Relaxed structures from a DFT study of these cases:
- an O vacancy with 2 N in place of 2 O beside it near the interface of amorphous Al2O3 on bixbyite In2O3(001)
- an O vacancy near the interface of amorphous Al2O3 on bixbyite In2O3(001)

They can include metastable forms and reference structures, such as a clean host or a free molecule. Learned potentials proposed many of the starting structures, and made any amorphous part.

A periodic cell (Al44In48N2O135, charge +3, net moment 1 μB), relaxed in r2SCAN:
229
Lattice="10.1571 0 0 0 10.1571 0 0 0 26.5713" pbc="T T T"
O 6.714 4.13 0.06
O 2.13 4.531 0.16
O 3.904 9.343 0.303
In 0.194 4.94 1.006
In 2.636 7.729 0.98
In 0.22 9.804 1.075
In 7.96 2.714 1.173
In 2.76 2.761 1.179
In 5.306 5.399 1.171
In 7.628 7.715 1.181
In 5.26 0.492 1.291
O 9.323 1.226 2.083
O 1.218 6.407 2.115
O 6.332 9.073 2.138
O 4.264 3.968 2.195
O 4.001 6.743 2.308
O 1.723 9.132 2.412
O 3.667 1.293 2.542
O 8.824 4.151 2.482
O 6.764 6.284 2.499
O 9.092 8.64 2.47
O 6.528 1.713 2.583
O 1.41 3.612 2.592
In 7.843 0.105 3.336
In 2.688 5.204 3.299
In 10.023 2.676 3.674
In 0.49 7.725 3.652
In 5.521 7.709 3.659
In 4.941 2.64 3.755
In 2.671 0.126 3.993
In 7.801 5.2 4.038
O 4.014 8.692 4.74
O 1.367 1.689 4.816
O 6.461 3.644 4.823
O 9.111 6.788 4.798
O 6.8 9.163 4.848
O 8.768 1.255 4.862
O 3.672 4.106 4.883
O 1.739 6.32 4.857
O 6.335 6.408 5.229
O 1.256 9.086 5.204
O 4.118 1.307 5.274
O 9.219 4.007 5.252
In 0.161 0.472 6.213
In 2.7 2.679 6.213
In 7.793 2.67 6.22
In 5.233 4.871 6.221
In 0.162 5.56 6.205
In 2.68 7.749 6.191
In 7.764 7.755 6.201
In 5.245 9.937 6.194
O 6.355 1.329 7.2
O 1.266 4.019 7.196
O 4.108 6.414 7.176
O 9.189 9.101 7.188
O 3.652 9.176 7.527
O 1.717 1.262 7.566
O 6.807 4.093 7.569
O 8.738 6.332 7.559
O 1.342 6.797 7.632
O 6.428 8.726 7.626
O 9.111 1.707 7.654
O 4.035 3.644 7.659
In 7.762 0.141 8.408
In 2.682 5.221 8.385
In 0.488 2.682 8.745
In 5.587 2.67 8.749
In 4.872 7.766 8.714
In 9.948 7.757 8.737
In 2.694 0.144 9.065
In 7.771 5.218 9.084
O 6.412 6.801 9.84
O 4.041 1.703 9.878
O 9.107 3.631 9.927
O 3.622 6.352 9.936
O 1.325 8.741 9.867
O 6.803 1.239 10.008
O 1.709 4.126 9.963
O 8.72 9.19 9.965
O 1.257 1.341 10.33
O 6.372 4.019 10.334
O 9.17 6.418 10.345
O 4.11 9.117 10.307
In 2.697 2.68 11.239
In 5.213 5.57 11.204
In 2.667 7.801 11.242
In 5.202 0.489 11.311
In 7.759 2.681 11.32
In 0.128 4.869 11.272
In 7.725 7.78 11.269
In 0.15 9.964 11.281
O 4.133 4.022 12.196
O 1.199 6.421 12.316
O 9.217 1.357 12.361
O 6.264 9.087 12.356
O 6.746 6.348 12.583
O 3.987 6.829 12.633
O 3.605 1.286 12.674
O 1.362 3.63 12.697
O 9.104 8.764 12.689
O 1.729 9.17 12.664
O 6.419 1.743 12.784
O 8.777 4.078 12.767
In 2.681 5.274 13.328
In 7.739 0.114 13.416
In 10.106 2.66 13.844
In 0.458 7.732 13.838
In 4.805 2.765 13.85
In 5.459 7.603 13.874
In 7.764 5.299 14.093
In 2.733 0.08 14.214
O 8.85 6.973 14.789
O 3.561 4.229 14.85
O 8.822 1.124 15.138
O 6.556 3.42 15.108
O 6.853 9.068 15.061
N 4.561 1.018 15.198
O 6.087 6.03 15.246
O 2.019 6.478 15.186
O 1.327 1.64 15.271
O 1.187 9.14 15.338
N 3.97 8.617 15.401
O 9.151 3.769 15.602
Al 7.889 2.492 15.844
Al 5.391 9.679 15.945
Al 8.07 8.04 15.992
Al 0.062 0.21 16.116
Al 5.994 4.655 16.343
Al 2.926 5.1 16.269
Al 2.417 7.821 16.337
O 1.351 4.25 16.577
Al 1.494 2.498 16.865
Al 9.826 4.83 16.929
O 9.196 9.097 16.868
O 4.531 4.059 17.111
O 7.036 7.64 17.336
O 7.468 4.768 17.423
O 9.497 6.498 17.359
O 7.359 2.081 17.452
O 3.194 6.396 17.465
O 0.511 1.19 17.588
O 5.699 9.932 17.595
O 1.517 8.482 17.825
Al 7.745 6.335 18.319
Al 9.897 8.1 18.296
O 2.343 2.879 18.451
O 9.696 3.925 18.533
Al 4.11 3.269 18.601
Al 5.973 8.352 18.645
Al 6.547 0.908 18.672
Al 7.939 3.315 18.668
O 4.226 8.213 19.012
Al 2.578 8.755 19.235
Al 0.738 0.752 19.325
O 4.951 1.839 19.317
Al 3.712 6.438 19.287
O 6.208 6.591 19.305
Al 1.047 3.615 19.57
O 8.836 7.089 19.588
O 6.911 9.537 19.632
O 9.815 9.517 19.593
O 2.438 0.289 19.682
O 6.76 4.02 19.734
O 4.122 4.652 19.671
O 7.725 1.75 19.846
O 2.115 7.25 20.039
O 0.307 2.174 20.292
Al 5.91 5.393 20.625
Al 3.936 1.018 20.738
O 1.792 4.753 20.664
Al 8.335 9.734 20.683
Al 6.452 2.659 20.924
O 4.384 6.429 21.139
Al 8.481 6.799 21.316
Al 1.494 6.354 21.444
O 3.065 2.442 21.472
Al 3.603 4.237 21.492
O 5.564 1.246 21.676
Al 9.291 2.315 21.69
O 3.712 9.521 21.732
O 5.387 3.99 21.792
O 7.2 5.746 21.826
O 7.896 8.399 21.853
O 9.115 0.558 22.007
O 9.973 6.141 22.008
O 7.764 3.041 22.07
Al 3.986 7.772 22.182
O 0.199 3.395 22.637
O 2.337 7.328 22.707
O 1.452 0.924 22.93
Al 1.898 2.799 22.925
Al 6.841 4.256 23.107
O 2.822 4.451 23.076
Al 2.907 10.142 23.175
Al 10.123 0.049 23.403
Al 5.71 1.183 23.432
Al 9.898 4.971 23.432
Al 6.976 8.345 23.386
O 5.232 7.845 23.482
O 0.064 8.539 23.936
O 6.899 10.056 23.995
O 4.095 0.894 24.092
O 6.177 2.721 24.112
O 8.332 4.702 24.16
O 5.924 5.354 24.274
O 0.885 5.811 24.509
O 7.875 7.334 24.48
Al 1.729 7.599 24.482
O 2.539 9.236 24.588
O 1.751 2.979 24.695
O 9.481 1.05 24.771
Al 4.927 6.686 24.879
Al 2.493 4.772 24.954
O 3.198 6.657 25.233
Al 7.904 0.416 25.393
Al 7.435 5.689 25.399
Al 9.401 7.772 25.405
Al 0.507 2.165 25.601
O 4.306 4.364 25.608
Al 3.241 0.367 25.733
Al 5.559 2.992 25.736
O 6.028 6.814 26.321
O 0.895 8.007 26.273
O 8.581 9.19 26.319
O 6.867 1.389 26.404
O 1.611 1.048 26.538
O 4.273 1.863 26.461
O 9.672 3.207 26.557
O 8.81 6.332 26.553

A periodic cell (Al44In48N2O135, charge +4), relaxed in r2SCAN:
229
Lattice="10.1571 0 0 0 10.1571 0 0 0 26.5713" pbc="T T T"
O 6.527 4.135 0.08
O 1.979 4.563 0.319
O 3.894 9.533 0.32
In 2.7 7.837 0.958
In 7.891 2.764 1.101
In 0.091 5.027 1.093
In 0.229 9.893 1.059
In 5.309 0.622 1.228
In 2.721 2.82 1.248
In 7.616 7.819 1.151
In 5.366 5.49 1.27
O 9.329 1.3 2.075
O 1.225 6.493 2.13
O 6.32 9.153 2.135
O 4.234 4.072 2.222
O 4.024 6.842 2.342
O 1.739 9.223 2.403
O 3.693 1.375 2.539
O 8.764 4.177 2.478
O 6.819 6.386 2.529
O 9.095 8.716 2.466
O 6.533 1.794 2.607
O 1.403 3.671 2.703
In 7.843 0.171 3.297
In 2.686 5.285 3.288
In 0.502 7.806 3.626
In 4.949 2.712 3.74
In 10.004 2.699 3.657
In 5.547 7.794 3.653
In 2.7 0.183 3.968
In 7.817 5.253 4.042
O 1.378 1.719 4.822
O 6.475 3.697 4.829
O 9.146 6.829 4.785
O 4.043 8.758 4.756
O 6.833 9.222 4.849
O 8.775 1.282 4.863
O 3.688 4.17 4.904
O 1.766 6.378 4.865
O 6.353 6.463 5.239
O 1.293 9.125 5.202
O 4.145 1.362 5.274
O 9.233 4.043 5.25
In 0.192 0.506 6.177
In 2.722 2.72 6.178
In 7.815 2.701 6.188
In 5.259 4.91 6.202
In 0.206 5.59 6.157
In 2.717 7.792 6.166
In 7.8 7.794 6.163
In 5.275 9.986 6.166
O 6.383 1.359 7.199
O 1.294 4.052 7.187
O 4.144 6.444 7.18
O 9.236 9.128 7.164
O 8.79 6.362 7.531
O 3.703 9.206 7.541
O 1.764 1.287 7.575
O 9.143 1.732 7.64
O 6.831 4.109 7.559
O 1.405 6.819 7.622
O 6.476 8.762 7.615
O 4.059 3.659 7.679
In 7.81 0.161 8.352
In 2.721 5.243 8.351
In 0.541 2.693 8.699
In 5.615 2.68 8.72
In 4.929 7.793 8.669
In 10.019 7.781 8.668
In 7.851 5.203 9.02
In 2.742 0.165 9.052
O 6.477 6.794 9.777
O 9.171 3.621 9.9
O 1.776 4.13 9.948
O 3.68 6.365 9.934
O 1.389 8.749 9.858
O 8.789 9.207 9.919
O 6.854 1.214 9.991
O 4.098 1.711 9.952
O 6.439 3.985 10.311
O 9.27 6.408 10.289
O 4.169 9.13 10.328
O 1.306 1.351 10.352
In 5.278 5.55 11.087
In 7.839 7.755 11.147
In 2.72 2.693 11.233
In 0.204 4.863 11.218
In 2.737 7.803 11.211
In 0.185 9.952 11.227
In 5.281 0.482 11.293
In 7.831 2.63 11.253
O 4.171 4.08 12.145
O 1.308 6.409 12.268
O 6.387 9.062 12.279
O 9.263 1.302 12.382
O 6.899 6.234 12.433
O 1.733 9.159 12.644
O 1.408 3.635 12.699
O 8.835 4.003 12.683
O 4.066 6.891 12.693
O 9.162 8.701 12.651
O 6.47 1.695 12.78
O 3.666 1.342 12.861
In 2.753 5.291 13.329
In 7.817 0.032 13.413
In 5.76 7.513 13.637
In 4.88 2.851 13.711
In 10.123 2.651 13.802
In 0.525 7.685 13.77
In 7.834 5.179 14.007
In 2.544 0.136 14.164
O 9.026 6.757 14.687
O 3.527 4.137 14.838
O 7.04 8.69 14.983
O 6.132 5.87 15.102
O 8.762 0.978 15.18
O 1.283 1.578 15.229
O 6.368 3.181 15.181
O 2.086 6.458 15.196
N 4.193 9.269 15.211
O 1.149 9.026 15.429
O 8.961 3.677 15.492
Al 7.785 2.332 15.839
Al 8.303 7.66 16.056
N 3.942 8.377 16.068
Al 10.121 0.084 16.174
Al 5.908 4.562 16.293
Al 2.82 4.998 16.276
Al 5.832 8.815 16.283
O 1.175 4.169 16.396
Al 2.16 7.652 16.579
Al 1.385 2.448 16.824
Al 9.652 4.749 16.805
O 9.125 8.978 16.947
O 4.418 4.107 17.11
O 9.207 6.434 17.192
O 6.841 7.601 17.242
O 7.322 4.722 17.403
O 7.304 2.012 17.473
O 0.443 1.133 17.57
O 2.758 6.201 17.613
O 5.671 9.891 17.578
O 1.381 8.446 18.023
O 2.255 2.897 18.34
Al 7.653 6.291 18.33
O 9.573 3.883 18.393
Al 9.799 8.222 18.504
Al 4.025 3.244 18.59
Al 6.439 0.877 18.694
Al 7.843 3.27 18.657
Al 5.821 8.294 18.873
O 4.078 8.079 18.98
O 4.854 1.797 19.27
Al 0.682 0.803 19.358
Al 0.936 3.702 19.419
Al 3.151 6.203 19.437
O 6.273 6.638 19.391
Al 2.54 8.78 19.414
O 8.846 7.072 19.541
O 2.374 0.345 19.713
O 6.724 4.022 19.745
O 4.09 4.582 19.697
O 6.769 9.538 19.721
O 9.678 9.635 19.65
O 7.643 1.714 19.87
O 1.668 5.076 20.127
O 0.26 2.278 20.243
O 2.034 7.419 20.352
Al 5.918 5.445 20.666
Al 3.926 1.06 20.779
Al 8.209 9.849 20.769
Al 6.464 2.7 20.983
O 4.303 6.376 21.17
Al 8.55 6.844 21.345
O 3.088 2.525 21.491
Al 3.729 4.251 21.483
O 5.55 1.309 21.698
Al 9.295 2.365 21.703
Al 1.607 6.242 21.7
O 3.703 9.568 21.727
O 5.434 4.037 21.846
O 7.29 5.742 21.774
O 7.871 8.428 21.859
O 9.113 0.625 22.032
O 7.77 3.056 22.098
O 10.02 6.178 22.076
Al 3.98 7.784 22.224
O 0.16 3.481 22.578
O 2.455 4.746 22.577
Al 1.835 2.924 22.846
O 1.456 1.038 22.898
O 2.397 7.413 22.887
Al 6.945 4.317 23.15
Al 2.903 0.065 23.187
Al 10.15 0.131 23.427
Al 6.922 8.354 23.421
Al 5.725 1.253 23.48
Al 9.948 5.03 23.493
O 5.199 7.825 23.509
O 0.095 8.626 23.948
O 6.899 10.1 23.985
O 4.089 1.003 24.073
O 6.164 2.805 24.144
O 8.419 4.722 24.22
O 6.12 5.485 24.184
O 7.944 7.421 24.472
O 1.709 3.222 24.612
O 0.89 5.924 24.592
Al 1.755 7.778 24.579
O 2.48 9.434 24.646
O 9.5 1.143 24.772
Al 4.83 6.434 24.927
Al 2.346 4.95 25.235
O 4.117 4.656 25.297
Al 7.468 5.834 25.336
Al 7.934 0.437 25.385
Al 9.439 7.844 25.417
O 3.136 6.88 25.48
Al 0.498 2.326 25.586
Al 5.284 3.341 25.579
Al 3.24 0.546 25.743
O 6.019 6.812 26.315
O 0.884 8.141 26.319
O 8.615 9.231 26.312
O 4.238 2.071 26.415
O 1.611 1.234 26.526
O 6.939 1.274 26.497
O 9.612 3.307 26.549
O 8.804 6.406 26.568

A periodic cell (Al44In48N2O135), relaxed in r2SCAN:
229
Lattice="10.1571 0 0 0 10.1571 0 0 0 26.5713" pbc="T T T"
O 6.499 4.043 0.117
O 1.966 4.525 0.258
O 3.885 9.48 0.346
In 2.682 7.777 0.944
In 7.881 2.703 1.11
In 0.092 4.97 1.074
In 7.603 7.764 1.135
In 0.215 9.838 1.056
In 5.293 0.585 1.244
In 2.708 2.8 1.227
In 5.348 5.443 1.254
O 9.319 1.251 2.081
O 1.202 6.449 2.135
O 6.311 9.108 2.124
O 4.201 4.045 2.22
O 4.008 6.804 2.332
O 1.723 9.18 2.403
O 3.662 1.351 2.537
O 8.74 4.148 2.47
O 6.793 6.353 2.517
O 9.075 8.67 2.46
O 6.505 1.754 2.617
O 1.371 3.649 2.67
In 7.828 0.134 3.313
In 2.654 5.261 3.31
In 0.482 7.777 3.643
In 9.975 2.691 3.669
In 5.516 7.778 3.66
In 4.915 2.692 3.756
In 2.657 0.173 3.981
In 7.793 5.244 4.048
O 3.999 8.742 4.748
O 8.742 1.289 4.85
O 1.345 1.724 4.82
O 6.439 3.705 4.802
O 9.103 6.83 4.792
O 6.788 9.209 4.842
O 3.653 4.159 4.894
O 1.729 6.376 4.878
O 9.21 4.053 5.245
O 6.314 6.461 5.226
O 1.245 9.131 5.198
O 4.085 1.354 5.268
In 0.149 0.519 6.209
In 2.676 2.729 6.216
In 7.773 2.72 6.205
In 5.214 4.926 6.226
In 0.153 5.611 6.216
In 2.666 7.801 6.21
In 7.749 7.799 6.199
In 5.216 9.982 6.194
O 6.333 1.383 7.13
O 1.261 4.075 7.194
O 4.093 6.465 7.199
O 9.183 9.139 7.163
O 6.798 4.151 7.522
O 8.731 6.39 7.543
O 3.624 9.232 7.539
O 1.702 1.304 7.571
O 9.108 1.753 7.618
O 1.334 6.849 7.648
O 6.399 8.769 7.608
O 4.015 3.697 7.652
In 7.751 0.183 8.368
In 2.675 5.272 8.429
In 0.484 2.728 8.749
In 5.56 2.711 8.728
In 4.849 7.826 8.748
In 9.952 7.817 8.761
In 2.639 0.185 9.104
In 7.762 5.275 9.067
O 9.107 3.701 9.844
O 6.406 6.857 9.826
O 6.776 1.288 9.873
O 3.981 1.758 9.866
O 1.305 8.79 9.931
O 8.719 9.246 9.922
O 1.699 4.16 9.966
O 3.612 6.419 9.979
O 6.353 4.082 10.236
O 9.194 6.465 10.319
O 4.065 9.172 10.308
O 1.201 1.392 10.355
In 7.778 2.727 11.226
In 5.228 5.584 11.216
In 5.17 0.563 11.268
In 2.667 2.712 11.314
In 0.139 4.915 11.297
In 7.74 7.834 11.252
In 2.666 7.87 11.33
In 0.064 10.044 11.348
O 4.1 4.082 12.152
O 6.25 9.131 12.221
O 9.082 1.382 12.404
O 1.232 6.471 12.363
O 6.33 1.909 12.461
O 6.85 6.287 12.527
O 8.757 4.13 12.61
O 3.57 1.31 12.747
O 1.344 3.67 12.736
O 4.023 6.931 12.726
O 9.032 8.813 12.674
O 1.681 9.248 12.723
In 2.721 5.277 13.394
In 7.445 0.217 13.542
In 5.687 7.559 13.77
In 0.353 7.796 13.804
In 4.899 2.683 13.871
In 9.957 2.734 13.879
In 7.909 5.263 14.165
In 2.495 0.244 14.303
O 3.836 4.257 14.805
O 8.869 6.999 14.859
O 6.792 8.827 14.931
N 5.891 1.145 14.973
O 0.953 1.466 15.088
O 6.799 3.578 15.119
O 8.674 1.039 15.257
O 9.392 4.178 15.322
O 6.118 6.103 15.25
O 2.204 6.313 15.266
O 1.089 8.885 15.466
Al 7.273 1.98 15.789
Al 7.937 8.036 15.974
Al 10.095 0.158 16.114
Al 4.913 0.391 16.227
N 3.246 0.913 16.179
Al 6.055 4.705 16.269
Al 3.077 4.918 16.29
O 1.627 3.857 16.439
Al 1.891 2.043 16.721
Al 0.076 4.745 16.737
Al 1.65 7.292 16.677
O 9.097 9.021 16.939
O 4.649 4.058 17.125
O 0.108 6.478 17.194
O 7.476 4.861 17.418
O 7.038 7.563 17.4
O 0.58 1.069 17.553
O 7.307 2.05 17.575
O 5.654 9.885 17.626
O 2.864 6.107 17.655
O 1.446 8.479 18.043
O 9.779 3.914 18.331
Al 8.014 3.456 18.431
Al 7.591 6.29 18.44
Al 9.851 8.118 18.375
O 2.467 2.737 18.477
Al 4.179 3.186 18.575
Al 5.875 8.279 18.632
Al 6.567 0.804 18.766
O 4.155 7.992 18.987
Al 0.759 0.685 19.28
O 5.032 1.797 19.387
Al 1.115 3.561 19.362
Al 3.374 6.206 19.405
Al 2.602 8.701 19.35
O 6.224 6.587 19.455
O 8.911 6.927 19.469
O 9.743 9.514 19.63
O 6.951 3.9 19.744
O 4.303 4.553 19.667
O 6.832 9.393 19.657
O 2.461 0.249 19.777
O 7.751 1.442 20.067
O 0.32 2.172 20.187
O 1.897 4.851 20.273
O 2.126 7.306 20.309
Al 5.954 5.299 20.629
Al 8.26 9.809 20.698
Al 3.943 1 20.777
Al 6.503 2.56 20.938
O 4.298 6.247 21.233
Al 8.58 6.762 21.275
Al 3.697 4.233 21.43
O 3.114 2.467 21.518
Al 9.273 2.254 21.568
Al 1.674 6.153 21.648
O 5.551 1.214 21.742
O 5.456 3.93 21.805
O 7.324 5.657 21.765
O 7.922 8.349 21.825
O 3.756 9.489 21.782
O 9.185 0.526 22.039
O 10.067 6.1 22.013
O 7.772 2.934 22.128
Al 3.998 7.712 22.201
O 0.159 3.378 22.513
O 2.51 4.668 22.714
Al 1.839 2.847 22.821
O 2.408 7.347 22.869
O 1.507 0.968 22.95
Al 6.954 4.225 23.104
Al 2.95 10.149 23.207
Al 0.025 0.071 23.416
Al 9.965 4.941 23.414
Al 6.957 8.28 23.358
Al 5.746 1.18 23.486
O 5.231 7.731 23.496
O 0.12 8.564 23.958
O 6.914 10.013 23.987
O 4.124 0.917 24.129
O 6.179 2.723 24.174
O 8.445 4.657 24.189
O 6.134 5.382 24.181
O 7.959 7.359 24.45
Al 1.765 7.705 24.545
O 1.673 3.144 24.603
O 0.861 5.873 24.569
O 2.501 9.355 24.663
O 9.509 1.053 24.791
Al 4.842 6.362 24.891
Al 2.339 4.868 25.14
O 4.119 4.591 25.309
Al 7.497 5.779 25.282
Al 7.939 0.353 25.378
O 3.147 6.818 25.45
Al 9.46 7.762 25.398
Al 0.481 2.255 25.577
Al 5.283 3.281 25.576
Al 3.24 0.48 25.752
O 6.028 6.743 26.292
O 0.886 8.074 26.327
O 8.621 9.146 26.305
O 4.234 2.019 26.432
O 1.607 1.176 26.53
O 6.957 1.178 26.518
O 9.603 3.232 26.557
O 8.801 6.338 26.555

A periodic cell (Al44In48N2O135, charge +1, net moment 1 μB), relaxed in r2SCAN:
229
Lattice="10.1571 0 0 0 10.1571 0 0 0 26.5713" pbc="T T T"
O 9.593 3.2 0.001
O 6.483 4.003 0.147
O 1.956 4.513 0.243
O 3.87 9.467 0.339
In 2.668 7.766 0.931
In 7.868 2.679 1.125
In 0.082 4.944 1.077
In 7.595 7.751 1.129
In 0.208 9.838 1.058
In 5.278 0.567 1.247
In 2.697 2.785 1.215
In 5.339 5.422 1.252
O 9.305 1.234 2.113
O 1.183 6.433 2.135
O 6.298 9.091 2.135
O 4.181 4.033 2.235
O 3.989 6.79 2.323
O 1.703 9.165 2.411
O 3.639 1.335 2.546
O 8.723 4.13 2.492
O 6.774 6.341 2.529
O 9.055 8.658 2.466
O 6.484 1.735 2.636
O 1.352 3.626 2.668
In 7.807 0.115 3.326
In 2.632 5.244 3.306
In 0.453 7.757 3.64
In 9.951 2.678 3.684
In 5.488 7.762 3.658
In 4.887 2.673 3.763
In 2.628 0.157 3.987
In 7.758 5.223 4.059
O 1.31 1.703 4.843
O 6.402 3.678 4.85
O 9.07 6.817 4.816
O 3.969 8.724 4.762
O 8.703 1.272 4.89
O 3.616 4.138 4.914
O 1.694 6.351 4.882
O 6.754 9.198 4.866
O 6.279 6.44 5.245
O 1.204 9.113 5.213
O 4.062 1.339 5.291
O 9.163 4.031 5.274
In 0.106 0.495 6.23
In 2.638 2.708 6.227
In 7.732 2.697 6.24
In 5.173 4.903 6.24
In 0.11 5.592 6.218
In 2.624 7.782 6.207
In 7.708 7.785 6.212
In 5.188 9.966 6.208
O 6.288 1.362 7.229
O 1.204 4.048 7.216
O 4.049 6.444 7.204
O 9.126 9.133 7.206
O 1.654 1.296 7.596
O 6.743 4.122 7.596
O 8.672 6.359 7.578
O 6.364 8.754 7.644
O 3.591 9.21 7.55
O 9.05 1.735 7.679
O 3.971 3.67 7.688
O 1.278 6.827 7.652
In 7.691 0.177 8.433
In 2.619 5.248 8.412
In 4.805 7.799 8.745
In 0.423 2.717 8.777
In 5.52 2.706 8.787
In 9.874 7.784 8.758
In 2.629 0.179 9.095
In 7.697 5.258 9.115
O 3.973 1.733 9.923
O 9.031 3.666 9.949
O 6.334 6.834 9.874
O 1.248 8.781 9.865
O 6.731 1.283 10.043
O 1.638 4.155 9.985
O 3.552 6.383 9.962
O 8.636 9.217 9.976
O 4.039 9.153 10.331
O 1.198 1.381 10.369
O 6.296 4.067 10.36
O 9.093 6.461 10.372
In 2.645 2.714 11.296
In 0.056 4.902 11.296
In 5.139 5.607 11.278
In 2.584 7.827 11.255
In 7.627 7.825 11.314
In 0.054 10.009 11.288
In 5.132 0.524 11.36
In 7.664 2.742 11.373
O 4.062 4.03 12.22
O 1.111 6.453 12.348
O 9.114 1.413 12.357
O 6.185 9.129 12.398
O 6.657 6.413 12.634
O 1.612 9.184 12.627
O 1.306 3.68 12.719
O 3.914 6.891 12.661
O 9.008 8.834 12.694
O 3.568 1.28 12.767
O 6.316 1.79 12.841
O 8.706 4.15 12.782
In 2.626 5.319 13.361
In 7.643 0.179 13.462
In 10.058 2.679 13.846
In 0.331 7.755 13.849
In 4.702 2.717 14.015
In 5.332 7.691 14.004
In 7.723 5.391 14.136
In 2.641 0.003 14.188
O 3.682 4.377 14.823
O 8.68 7.162 14.805
O 1.268 1.521 15.063
O 6.554 3.428 15.137
O 8.801 1.167 15.151
O 1.961 6.416 15.226
O 6.651 9.338 15.157
O 6.054 6.08 15.283
O 1.109 9.052 15.332
N 3.876 8.74 15.37
O 9.172 3.841 15.555
N 3.955 1.432 15.834
Al 7.919 2.558 15.869
Al 7.92 8.282 15.987
Al 0.082 0.222 16.07
Al 5.049 9.978 16.088
Al 6.004 4.69 16.35
Al 2.979 5.053 16.294
Al 2.425 7.792 16.314
O 1.524 4.009 16.506
Al 2.066 2.201 16.646
Al 10.05 4.737 16.875
O 9.192 9.143 16.881
O 4.564 4.046 17.093
O 9.64 6.4 17.331
O 7.088 7.638 17.345
O 7.45 4.762 17.427
O 0.832 1.081 17.458
O 7.412 2.075 17.466
O 3.202 6.35 17.474
O 5.72 9.942 17.666
O 1.593 8.428 17.839
Al 9.982 8.05 18.241
Al 7.856 6.323 18.273
O 2.527 2.745 18.406
O 9.743 3.856 18.437
Al 4.227 3.225 18.583
Al 7.989 3.344 18.644
Al 6.669 0.894 18.703
Al 6.045 8.324 18.67
O 4.298 8.13 18.997
Al 0.895 0.689 19.212
Al 3.695 6.372 19.304
Al 2.653 8.68 19.268
O 5.104 1.853 19.375
Al 1.137 3.506 19.367
O 6.381 6.605 19.352
O 9.941 9.48 19.533
O 4.258 4.628 19.632
O 8.956 7.088 19.551
O 7.044 9.527 19.628
O 2.576 0.229 19.675
O 6.835 4.01 19.754
O 7.869 1.801 19.862
O 2.22 7.218 20.142
O 0.413 2.091 20.161
O 1.851 4.734 20.329
Al 6.013 5.399 20.633
Al 4.013 0.98 20.747
Al 8.49 9.572 20.663
Al 6.466 2.646 20.921
O 4.467 6.409 21.13
Al 8.631 6.72 21.285
Al 3.677 4.191 21.369
Al 9.242 2.24 21.456
O 3.135 2.426 21.47
Al 1.71 6.123 21.55
O 5.61 1.224 21.698
O 5.426 3.983 21.798
O 7.365 5.651 21.793
O 7.974 8.299 21.846
O 3.786 9.517 21.766
O 9.193 0.496 21.932
O 10.122 6.086 21.994
O 7.761 2.925 22.109
Al 4.051 7.75 22.198
O 0.147 3.36 22.426
O 2.562 4.667 22.686
Al 1.826 2.849 22.768
O 2.431 7.345 22.767
O 1.501 0.975 22.928
Al 6.979 4.217 23.114
Al 2.96 0.027 23.176
Al 0.011 0.087 23.375
Al 10.012 4.915 23.388
Al 6.983 8.275 23.368
Al 5.773 1.185 23.456
O 5.26 7.731 23.509
O 0.136 8.583 23.93
O 6.933 10.012 23.968
O 4.139 0.941 24.1
O 6.198 2.721 24.17
O 8.488 4.652 24.179
O 6.167 5.373 24.196
O 0.882 5.898 24.538
O 7.988 7.363 24.459
Al 1.787 7.692 24.467
O 1.616 3.188 24.551
O 2.546 9.333 24.609
O 9.488 1.067 24.742
Al 4.865 6.346 24.892
Al 2.353 4.886 25.132
O 4.133 4.577 25.322
Al 7.541 5.781 25.27
Al 7.941 0.352 25.373
O 3.155 6.798 25.397
Al 9.495 7.77 25.392
Al 0.466 2.261 25.546
Al 5.288 3.256 25.578
Al 3.244 0.462 25.727
O 6.044 6.731 26.301
O 0.909 8.092 26.311
O 8.64 9.149 26.302
O 4.228 1.996 26.429
O 1.6 1.173 26.486
O 6.952 1.153 26.526
O 8.821 6.334 26.558
